Relaxed surfaces of La2C2Se (C2/c)

Miller indices refer to the conventional cell with roughly a = 14.4 Å, b = 4.3 Å, c = 7.2 Å, beta = 101.9°. A slab's termination, or an adsorbate's site, needn't be the most stable one. Unless it was free, the lattice is the bulk crystal's, which may come from another functional.

A (101) slab with Cl added as an adsorbate (C24ClLa24Se12), relaxed in r2SCAN with the first 36 atoms held:
61
Lattice="8.5728 0 0 0 17.4987 0 0 0 21.8606" pbc="T T F"
Se 2.959 5.32 6.566
Se 7.246 5.32 6.566
Se 3.47 14.069 6.566
Se 7.757 14.069 6.566
C 3.649 0.468 6.799
C 7.935 0.468 6.799
La 0.821 7.627 6.76
La 5.108 7.627 6.76
C 2.781 9.217 6.799
C 7.067 9.217 6.799
La 1.322 16.376 6.76
La 5.608 16.376 6.76
C 2.666 1.307 6.888
C 6.952 1.307 6.888
C 3.764 10.056 6.888
C 8.05 10.056 6.888
La 0.772 2.962 7.101
La 5.058 2.962 7.101
La 1.372 11.712 7.101
La 5.658 11.712 7.101
La 3.043 1.045 9.658
La 7.33 1.045 9.658
C 0.581 2.609 9.69
C 4.867 2.609 9.69
C 1.562 3.518 9.671
C 5.849 3.518 9.671
Se 1.222 7.438 9.68
Se 5.508 7.438 9.68
La 3.386 9.794 9.658
La 7.673 9.794 9.658
C 1.562 11.359 9.69
C 5.849 11.359 9.69
C 0.581 12.267 9.671
C 4.867 12.267 9.671
Se 0.921 16.188 9.68
Se 5.208 16.188 9.68
La 7.686 5.086 9.635
La 3.384 5.094 9.708
La 3.049 13.839 9.702
La 7.332 13.834 9.702
La 5.685 3.192 12.237
La 1.311 3.111 12.256
C 8.015 4.769 12.341
C 7.034 5.619 12.303
La 0.799 11.921 12.263
La 5.039 11.936 12.261
C 3.712 4.878 12.482
C 2.673 13.587 12.472
C 6.951 13.591 12.467
C 3.656 14.432 12.556
C 7.938 14.418 12.566
La 1.343 15.998 12.612
La 5.596 16.019 12.611
C 2.723 5.654 12.704
Se 7.266 9.669 12.675
Se 3.464 0.82 12.793
Se 7.743 0.812 12.779
La 5.255 7.283 12.829
Se 2.974 9.525 12.765
La 0.603 7.192 12.861
Cl 7.148 7.046 15.043

A (101) slab with Cl added as an adsorbate (C24ClLa24Se12), relaxed in r2SCAN with the first 36 atoms held:
61
Lattice="8.5728 0 0 0 17.4987 0 0 0 21.8606" pbc="T T F"
Se 2.959 5.32 6.566
Se 7.246 5.32 6.566
Se 3.47 14.069 6.566
Se 7.757 14.069 6.566
C 3.649 0.468 6.799
C 7.935 0.468 6.799
La 0.821 7.627 6.76
La 5.108 7.627 6.76
C 2.781 9.217 6.799
C 7.067 9.217 6.799
La 1.322 16.376 6.76
La 5.608 16.376 6.76
C 2.666 1.307 6.888
C 6.952 1.307 6.888
C 3.764 10.056 6.888
C 8.05 10.056 6.888
La 0.772 2.962 7.101
La 5.058 2.962 7.101
La 1.372 11.712 7.101
La 5.658 11.712 7.101
La 3.043 1.045 9.658
La 7.33 1.045 9.658
C 0.581 2.609 9.69
C 4.867 2.609 9.69
C 1.562 3.518 9.671
C 5.849 3.518 9.671
Se 1.222 7.438 9.68
Se 5.508 7.438 9.68
La 3.386 9.794 9.658
La 7.673 9.794 9.658
C 1.562 11.359 9.69
C 5.849 11.359 9.69
C 0.581 12.267 9.671
C 4.867 12.267 9.671
Se 0.921 16.188 9.68
Se 5.208 16.188 9.68
La 3.391 5.094 9.692
La 7.668 5.088 9.663
La 3.042 13.833 9.702
La 7.334 13.837 9.702
La 1.355 3.144 12.247
La 5.636 3.159 12.257
La 0.763 11.929 12.266
La 5.057 11.922 12.27
C 3.71 4.818 12.419
C 8.03 4.83 12.404
C 2.736 5.648 12.542
C 7.074 5.682 12.494
C 2.663 13.587 12.469
C 6.945 13.584 12.465
La 0.791 7.277 12.646
C 3.648 14.421 12.56
C 7.93 14.422 12.556
La 1.315 16.008 12.613
La 5.612 16.005 12.615
Se 2.932 9.583 12.749
Se 7.263 9.592 12.745
Se 3.463 0.813 12.777
Se 7.743 0.816 12.782
La 5.081 7.265 12.918
Cl 5.301 6.829 15.516

A (101) slab with Cl added as an adsorbate (C24ClLa24Se12), relaxed in HSE06+D4 with the first 36 atoms held:
61
Lattice="8.5728 0 0 0 17.4987 0 0 0 21.8606" pbc="T T F"
Se 2.959 5.32 6.566
Se 7.246 5.32 6.566
Se 3.47 14.069 6.566
Se 7.757 14.069 6.566
C 3.649 0.468 6.799
C 7.935 0.468 6.799
La 0.821 7.627 6.76
La 5.108 7.627 6.76
C 2.781 9.217 6.799
C 7.067 9.217 6.799
La 1.322 16.376 6.76
La 5.608 16.376 6.76
C 2.666 1.307 6.888
C 6.952 1.307 6.888
C 3.764 10.056 6.888
C 8.05 10.056 6.888
La 0.772 2.962 7.101
La 5.058 2.962 7.101
La 1.372 11.712 7.101
La 5.658 11.712 7.101
La 3.043 1.045 9.658
La 7.33 1.045 9.658
C 0.581 2.609 9.69
C 4.867 2.609 9.69
C 1.562 3.518 9.671
C 5.849 3.518 9.671
Se 1.222 7.438 9.68
Se 5.508 7.438 9.68
La 3.386 9.794 9.658
La 7.673 9.794 9.658
C 1.562 11.359 9.69
C 5.849 11.359 9.69
C 0.581 12.267 9.671
C 4.867 12.267 9.671
Se 0.921 16.188 9.68
Se 5.208 16.188 9.68
La 7.675 5.072 9.605
La 3.371 5.078 9.685
La 3.065 13.832 9.674
La 7.332 13.804 9.673
La 1.252 3.086 12.203
La 5.686 3.216 12.188
La 0.888 11.867 12.21
La 5.003 11.979 12.212
C 7.995 4.778 12.284
C 7.026 5.637 12.25
C 3.7 4.902 12.444
C 2.683 13.58 12.413
C 6.96 13.631 12.443
C 3.659 14.442 12.501
Se 7.288 9.674 12.642
C 7.941 14.423 12.589
La 1.422 15.96 12.578
La 5.511 16.069 12.569
Se 7.717 0.799 12.719
C 2.71 5.657 12.676
Se 3.001 9.524 12.705
Se 3.433 0.83 12.752
La 0.573 7.175 12.797
La 5.288 7.321 12.771
Cl 7.145 7.041 14.973
